Relaxed surfaces of Na2SiO3 (Cmc21)

Miller indices refer to the conventional cell with roughly a = 10.5 Å, b = 6.1 Å, c = 4.8 Å. A slab's termination, or an adsorbate's site, needn't be the most stable one. Unless it was free, the lattice is the bulk crystal's, which may come from another functional.

A (100) slab (8 Na, 12 O and 4 Si atoms), relaxed in r2SCAN:
24
Lattice="4.7943 0 0 0 6.0652 0 0 0 23.5546" pbc="T T F"
Na 2.478 2.031 7.485
Na 0.08 4.034 7.485
O 4.776 1.793 7.784
O 2.378 4.273 7.784
O 1.861 0.511 9.127
Si 0.241 0.971 9.132
Si 2.638 5.094 9.132
O 4.258 5.555 9.127
O 4.771 1.743 10.513
O 2.374 4.322 10.513
Na 2.453 2.048 10.889
Na 0.056 4.017 10.889
Na 0.056 0.984 12.666
Na 2.453 5.081 12.666
O 2.374 1.289 13.042
O 4.771 4.776 13.042
Si 2.638 2.061 14.422
O 4.258 2.522 14.428
O 1.861 3.543 14.428
Si 0.241 4.004 14.422
O 2.378 1.24 15.771
O 4.776 4.825 15.771
Na 0.08 1.001 16.07
Na 2.478 5.064 16.07
